Relaxed surfaces of LiCu5Pt6O12 (P2/m)

Miller indices refer to the conventional cell with roughly a = 6.0 Å, b = 5.2 Å, c = 9.5 Å, beta = 108.8°. A slab's termination, or an adsorbate's site, needn't be the most stable one. Unless it was free, the lattice is the bulk crystal's, which may come from another functional.

A (013) slab (15 Cu, 3 Li, 36 O and 18 Pt atoms, net moment 2.2 μB), relaxed in RPBE:
72
Lattice="6.1478 0 0 -3.0425 18.4203 0 0 0 20.9005" pbc="T T F"
O -0.027 2.582 7.2
O 3.034 2.624 7.151
O -0.007 8.818 7.165
O 3.104 8.831 7.233
O 3.064 14.927 7.233
O 0.019 14.956 7.266
Pt 4.598 1.462 7.739
Cu 1.482 1.5 7.76
Pt 3.039 4.471 7.787
Pt 1.544 7.688 7.809
Cu 4.613 7.711 7.83
Cu 3.119 10.615 7.829
Pt -0.035 10.652 7.822
Pt -1.528 13.801 7.843
Li -0.028 4.423 7.882
Cu 1.537 13.828 7.869
Cu 0.027 16.736 7.854
Pt 3.041 16.782 7.87
O -0.001 0.308 8.366
O 2.998 0.254 8.364
O -0.045 6.504 8.374
O 3.099 6.468 8.394
O 3.037 12.56 8.408
O 0.023 12.617 8.459
O -0.017 4.223 9.828
O 3.106 4.256 9.786
O 0.014 10.406 9.846
O 3.07 16.497 9.85
O 3.046 10.358 9.903
O -0.037 16.483 9.916
Pt 1.555 3.09 10.427
Cu 4.654 3.08 10.424
Pt 0.013 6.144 10.4
Cu 3.102 6.136 10.414
Li 0 0 10.45
Pt 3.074 0 10.45
Pt -1.521 9.21 10.45
Cu 1.553 9.21 10.45
Cu 0.004 12.284 10.487
Pt 3.092 12.276 10.5
Cu -1.549 15.34 10.477
Pt 1.551 15.331 10.474
O 3.142 1.938 10.984
O 0.059 8.062 10.997
O 0.035 1.923 11.051
O 3.091 8.015 11.054
O 0 14.165 11.115
O 3.122 14.197 11.073
O 3.082 5.804 12.442
O 0.069 5.861 12.492
O 3.15 11.916 12.526
O 0.006 11.952 12.506
O 3.106 18.112 12.535
O 0.107 18.166 12.536
Pt 0.064 1.638 13.031
Cu 3.078 1.684 13.047
Cu 1.568 4.592 13.031
Li 3.134 13.998 13.018
Pt 4.633 4.619 13.058
Cu -0.014 7.805 13.071
Pt 3.14 7.769 13.078
Cu -1.508 10.71 13.07
Pt 1.562 10.732 13.091
Pt 0.066 13.949 13.114
Cu 1.623 16.921 13.14
Pt -1.492 16.958 13.161
O 3.086 3.464 13.634
O 0.041 3.493 13.668
O 0.001 9.59 13.667
O 3.113 9.603 13.736
O 0.072 15.796 13.749
O 3.132 15.839 13.7

A (013) slab with H2O added as an adsorbate (15 Cu, 2 H, 3 Li, 37 O and 18 Pt atoms, net moment 2.2 μB), relaxed in RPBE with the first 42 atoms held:
75
Lattice="6.1478 0 0 -3.0425 18.4203 0 0 0 20.9005" pbc="T T F"
O 3.034 2.624 5.901
O -0.007 8.818 5.915
O -0.027 2.582 5.95
O 3.104 8.831 5.983
O 3.064 14.927 5.983
O 0.019 14.956 6.016
Cu 1.482 1.5 6.51
Pt 4.598 1.462 6.489
Pt 3.039 4.471 6.537
Li -0.028 4.423 6.632
Pt 1.544 7.688 6.559
Cu 4.613 7.711 6.58
Cu 3.119 10.615 6.579
Pt -0.035 10.652 6.572
Pt -1.528 13.801 6.593
Cu 1.537 13.828 6.619
Cu 0.027 16.736 6.604
Pt 3.041 16.782 6.62
O -0.001 0.308 7.116
O 2.998 0.254 7.114
O -0.045 6.504 7.124
O 3.099 6.468 7.144
O 0.023 12.617 7.209
O 3.037 12.56 7.158
O 3.106 4.256 8.536
O -0.017 4.223 8.578
O 0.014 10.406 8.596
O 3.07 16.497 8.6
O 3.046 10.358 8.653
O -0.037 16.483 8.666
Li 0 0 9.2
Pt 3.074 0 9.2
Pt 1.555 3.09 9.177
Cu 4.654 3.08 9.174
Pt 0.013 6.144 9.15
Cu 3.102 6.136 9.164
Pt -1.521 9.21 9.2
Cu 1.553 9.21 9.2
Cu 0.004 12.284 9.237
Cu -1.549 15.34 9.227
Pt 1.551 15.331 9.224
Pt 3.092 12.276 9.25
O 3.143 1.938 9.733
O 0.059 8.062 9.749
O 0.035 1.922 9.799
O 3.091 8.014 9.807
O 3.122 14.197 9.813
O -0.004 14.177 9.906
O 3.083 5.793 11.188
O 0.069 5.851 11.24
O -0.001 11.909 11.243
O 3.147 11.904 11.278
O 3.1 18.104 11.283
O 0.105 18.159 11.276
Li 3.165 14.011 11.726
Pt 0.058 1.628 11.78
Cu 3.08 1.675 11.797
Cu 1.569 4.58 11.779
Pt 4.633 4.61 11.809
Cu -0.007 7.786 11.828
Pt 3.14 7.754 11.833
Cu -1.513 10.678 11.817
Pt 1.564 10.71 11.849
Pt 0.055 13.88 11.886
Pt -1.495 16.944 11.89
Cu 1.621 16.901 11.857
O 0.039 3.483 12.42
O 3.087 3.455 12.39
O 0.005 9.567 12.436
O 3.114 9.585 12.504
O 0.083 15.796 12.491
O 3.122 15.823 12.454
O 0.074 13.602 14.024
H 0.853 13.075 14.284
H 0.265 14.537 14.263

A (013) slab with NH3 added as an adsorbate (15 Cu, 3 H, 3 Li, 1 N, 36 O and 18 Pt atoms, net moment 1.8 μB), relaxed in RPBE with the first 42 atoms held:
76
Lattice="6.1478 0 0 -3.0425 18.4203 0 0 0 20.9005" pbc="T T F"
O 3.034 2.624 5.901
O -0.007 8.818 5.915
O -0.027 2.582 5.95
O 3.104 8.831 5.983
O 3.064 14.927 5.983
O 0.019 14.956 6.016
Cu 1.482 1.5 6.51
Pt 4.598 1.462 6.489
Pt 3.039 4.471 6.537
Li -0.028 4.423 6.632
Pt 1.544 7.688 6.559
Cu 4.613 7.711 6.58
Cu 3.119 10.615 6.579
Pt -0.035 10.652 6.572
Pt -1.528 13.801 6.593
Cu 1.537 13.828 6.619
Cu 0.027 16.736 6.604
Pt 3.041 16.782 6.62
O -0.001 0.308 7.116
O 2.998 0.254 7.114
O -0.045 6.504 7.124
O 3.099 6.468 7.144
O 0.023 12.617 7.209
O 3.037 12.56 7.158
O 3.106 4.256 8.536
O -0.017 4.223 8.578
O 0.014 10.406 8.596
O 3.07 16.497 8.6
O 3.046 10.358 8.653
O -0.037 16.483 8.666
Li 0 0 9.2
Pt 3.074 0 9.2
Pt 1.555 3.09 9.177
Cu 4.654 3.08 9.174
Pt 0.013 6.144 9.15
Cu 3.102 6.136 9.164
Pt -1.521 9.21 9.2
Cu 1.553 9.21 9.2
Cu 0.004 12.284 9.237
Cu -1.549 15.34 9.227
Pt 1.551 15.331 9.224
Pt 3.092 12.276 9.25
O 3.143 1.938 9.734
O 0.059 8.062 9.749
O 0.036 1.919 9.8
O 3.091 8.014 9.809
O 3.121 14.196 9.805
O -0.014 14.182 9.903
O 0.07 5.848 11.24
O 3.085 5.788 11.185
O 0.014 11.904 11.249
O 3.153 11.9 11.28
O 3.105 18.096 11.305
O 0.11 18.157 11.272
Li 3.145 14.024 11.704
Pt 0.06 1.623 11.783
Cu 3.084 1.67 11.798
Cu 1.571 4.575 11.778
Pt 4.635 4.605 11.809
Pt 3.145 7.745 11.836
Cu -0.005 7.778 11.833
Cu -1.506 10.663 11.805
Cu 1.616 16.891 11.846
Pt 1.575 10.699 11.853
Pt 0.06 13.865 11.909
Pt -1.498 16.929 11.883
O 3.089 3.45 12.392
O 0.041 3.478 12.42
O 0.01 9.56 12.447
O 3.123 9.576 12.511
O 0.073 15.796 12.465
O 3.103 15.807 12.466
N 0.205 13.449 13.948
H 0.674 12.551 14.112
H -0.711 13.42 14.403
H 0.743 14.202 14.391
